Relaxed structures: P63mc CdS(10-10) on P4/nmm ThOS(001)

3 cells of CdS(10-10) on 5 of ThOS(001), with [1-210] along [100]; the film is strained by −2.2% and −4.4% in the plane and +4.1% along its normal. The learned potential PET-MAD placed the film on the substrate, for up to three pairs of terminations. DFT then relaxed up to 6 Å on each side of the interface, with the rest of the substrate held and the rest of the film rigid, and the same atoms of each slab alone.

The interface (36 Cd, 40 O, 76 S and 40 Th atoms), relaxed in r2SCAN+rVV10:
192
Lattice="3.9669 0 0 0 19.8345 0 0 0 61.44" pbc="T T F"
S 1.977 0.004 6.963
S 1.977 3.97 6.963
S 1.977 7.937 6.963
S 1.977 11.904 6.963
S 1.977 15.871 6.963
Th 3.966 1.981 8.092
Th 3.966 5.948 8.092
Th 3.966 9.915 8.092
Th 3.966 13.882 8.092
Th 3.966 17.849 8.092
O 0.002 0 9.422
O 1.986 1.984 9.424
O 0.002 3.967 9.422
O 1.986 5.951 9.424
O 0.002 7.934 9.422
O 1.986 9.918 9.424
O 0.002 11.901 9.422
O 1.986 13.885 9.424
O 0.002 15.868 9.422
O 1.986 17.852 9.424
Th 1.984 0.002 10.764
Th 1.984 3.969 10.764
Th 1.984 7.935 10.764
Th 1.984 11.902 10.764
Th 1.984 15.869 10.764
S 0 1.983 11.85
S 0 5.95 11.85
S 0 9.917 11.85
S 0 13.884 11.85
S 0 17.851 11.85
S 1.983 0 13.727
S 1.983 3.967 13.727
S 1.983 7.934 13.727
S 1.983 11.901 13.727
S 1.983 15.868 13.727
Th 0 1.983 14.814
Th 0 5.95 14.814
Th 0 9.917 14.814
Th 0 13.884 14.814
Th 0 17.851 14.814
O 0 0 16.165
O 1.983 1.983 16.165
O 0 3.967 16.165
O 1.983 5.95 16.165
O 0 7.934 16.165
O 1.983 9.917 16.165
O 0 11.901 16.165
O 1.983 13.884 16.165
O 0 15.868 16.165
O 1.983 17.851 16.165
Th 1.983 0 17.516
Th 1.983 3.967 17.516
Th 1.983 7.934 17.516
Th 1.983 11.901 17.516
Th 1.983 15.868 17.516
S 0 1.983 18.603
S 0 5.95 18.603
S 0 9.917 18.603
S 0 13.884 18.603
S 0 17.851 18.603
S 1.983 0 20.48
S 1.983 3.967 20.48
S 1.983 7.934 20.48
S 1.983 11.901 20.48
S 1.983 15.868 20.48
Th 0 1.983 21.567
Th 0 5.95 21.567
Th 0 9.917 21.567
Th 0 13.884 21.567
Th 0 17.851 21.567
O 0 0 22.918
O 1.983 1.983 22.918
O 0 3.967 22.918
O 1.983 5.95 22.918
O 0 7.934 22.918
O 1.983 9.917 22.918
O 0 11.901 22.918
O 1.983 13.884 22.918
O 0 15.868 22.918
O 1.983 17.851 22.918
Th 1.983 0 24.269
Th 1.983 3.967 24.269
Th 1.983 7.934 24.269
Th 1.983 11.901 24.269
Th 1.983 15.868 24.269
S 0 1.983 25.356
S 0 5.95 25.356
S 0 9.917 25.356
S 0 13.884 25.356
S 0 17.851 25.356
S 1.983 0 27.233
S 1.983 3.967 27.233
S 1.983 7.934 27.233
S 1.983 11.901 27.233
S 1.983 15.868 27.233
Th 3.962 2.012 28.299
Th 3.966 5.918 28.288
Th 3.964 9.93 28.296
Th 0.002 17.84 28.291
Th 3.961 13.889 28.406
O 3.966 7.917 29.539
O 3.964 0.046 29.55
O 1.982 5.905 29.621
O 1.991 17.833 29.596
O 1.969 2.025 29.669
O 3.962 3.957 29.717
O 1.979 9.945 29.652
O 3.965 15.854 29.731
O 3.96 11.891 29.777
O 1.966 13.867 29.767
Th 1.982 0.013 30.883
Th 1.982 7.885 30.875
Th 1.986 3.994 31.082
Th 1.987 11.841 31.1
Th 1.988 15.966 31.09
S 0.026 18.027 31.954
S 0.001 6.044 32.084
S 3.963 9.667 32.095
S 3.915 1.862 32.173
S 3.904 13.886 32.278
S 2.066 16.766 34.137
S 2.067 4.056 34.174
S 2.076 11.2 34.249
Cd 2.464 1.653 34.601
Cd 2.465 8.78 34.613
Cd 2.652 14.397 34.583
Cd 0.087 17.734 35.341
Cd 0.089 4.928 35.432
S 0.429 7.497 35.534
S 0.446 0.474 35.635
Cd 0.098 11.535 35.758
S 0.638 13.936 36.017
S 0.176 4.037 37.874
S 0.175 17.364 37.913
Cd 0.196 1.466 37.989
Cd 0.194 8.016 38.008
S 0.177 10.536 38.036
Cd 0.171 14.915 38.239
Cd 2.175 4.774 39.317
Cd 2.175 11.386 39.317
Cd 2.175 17.997 39.317
S 2.175 0.697 39.362
S 2.175 7.308 39.362
S 2.175 13.92 39.362
S 2.176 3.999 41.718
S 2.176 10.611 41.718
S 2.176 17.222 41.718
Cd 2.175 1.467 41.763
Cd 2.175 8.078 41.763
Cd 2.175 14.69 41.763
S 0.191 0.697 43.102
Cd 0.192 4.774 43.056
S 0.191 7.308 43.102
Cd 0.192 11.386 43.056
S 0.191 13.92 43.102
Cd 0.192 17.997 43.056
Cd 0.192 1.467 45.502
S 0.192 3.999 45.458
Cd 0.192 8.078 45.502
S 0.192 10.611 45.458
Cd 0.192 14.69 45.502
S 0.192 17.222 45.458
S 2.175 0.697 46.841
Cd 2.175 4.774 46.796
S 2.175 7.308 46.841
Cd 2.175 11.386 46.796
S 2.175 13.92 46.841
Cd 2.175 17.997 46.796
Cd 2.175 1.467 49.241
S 2.176 3.999 49.197
Cd 2.175 8.078 49.241
S 2.176 10.611 49.197
Cd 2.175 14.69 49.241
S 2.176 17.222 49.197
Cd 0.192 4.856 50.453
Cd 0.192 11.468 50.453
Cd 0.192 18.079 50.453
S 0.192 0.757 50.629
S 0.192 7.369 50.629
S 0.192 13.98 50.629
S 0.194 4.054 52.858
S 0.194 10.665 52.858
S 0.194 17.277 52.858
Cd 0.196 1.509 53.11
Cd 0.196 8.121 53.11
Cd 0.196 14.732 53.11
Cd 2.177 5.288 53.651
Cd 2.177 11.899 53.651
Cd 2.177 18.511 53.651
S 2.179 0.908 54.506
S 2.179 7.52 54.506
S 2.179 14.131 54.506

The strained slab of P63mc CdS(10-10) alone (36 Cd and 36 S atoms), relaxed in r2SCAN+rVV10:
72
Lattice="3.9669 0 0 0 19.8345 0 0 0 33.6" pbc="T T F"
S 2.166 4.214 6.576
S 2.166 10.824 6.574
S 2.166 17.436 6.577
Cd 2.163 1.982 7.429
Cd 2.163 8.591 7.428
Cd 2.163 15.204 7.43
Cd 0.183 4.815 7.968
Cd 0.183 11.424 7.967
Cd 0.183 18.037 7.968
S 0.18 0.745 8.226
S 0.18 7.358 8.225
S 0.18 13.967 8.226
S 0.178 4.059 10.447
S 0.179 10.671 10.447
S 0.178 17.282 10.447
Cd 0.178 1.548 10.627
Cd 0.178 8.159 10.626
Cd 0.178 14.771 10.627
Cd 2.162 4.768 11.837
Cd 2.162 11.379 11.837
Cd 2.162 17.991 11.837
S 2.162 0.69 11.882
S 2.162 7.302 11.882
S 2.162 13.913 11.882
S 2.163 3.993 14.238
S 2.163 10.604 14.238
S 2.163 17.216 14.238
Cd 2.162 1.46 14.282
Cd 2.162 8.072 14.282
Cd 2.162 14.683 14.282
S 0.178 0.69 15.621
Cd 0.178 4.768 15.576
S 0.178 7.302 15.621
Cd 0.178 11.379 15.576
S 0.178 13.913 15.621
Cd 0.178 17.991 15.576
Cd 0.179 1.46 18.021
S 0.179 3.993 17.977
Cd 0.179 8.072 18.021
S 0.179 10.604 17.977
Cd 0.179 14.683 18.021
S 0.179 17.216 17.977
Cd 2.162 4.768 19.315
Cd 2.162 11.379 19.315
Cd 2.162 17.991 19.315
S 2.162 0.69 19.36
S 2.162 7.302 19.36
S 2.162 13.913 19.36
S 2.163 3.993 21.716
S 2.163 10.604 21.716
S 2.163 17.216 21.716
Cd 2.162 1.46 21.76
Cd 2.162 8.072 21.76
Cd 2.162 14.683 21.76
Cd 0.179 4.85 22.972
Cd 0.179 11.461 22.972
Cd 0.179 18.073 22.972
S 0.179 0.751 23.148
S 0.179 7.362 23.148
S 0.179 13.974 23.148
S 0.181 4.047 25.377
S 0.181 10.659 25.377
S 0.181 17.27 25.377
Cd 0.183 1.503 25.629
Cd 0.183 8.114 25.629
Cd 0.183 14.726 25.629
Cd 2.164 5.281 26.17
Cd 2.164 11.893 26.17
Cd 2.164 18.504 26.17
S 2.166 0.902 27.026
S 2.166 7.513 27.026
S 2.166 14.125 27.026
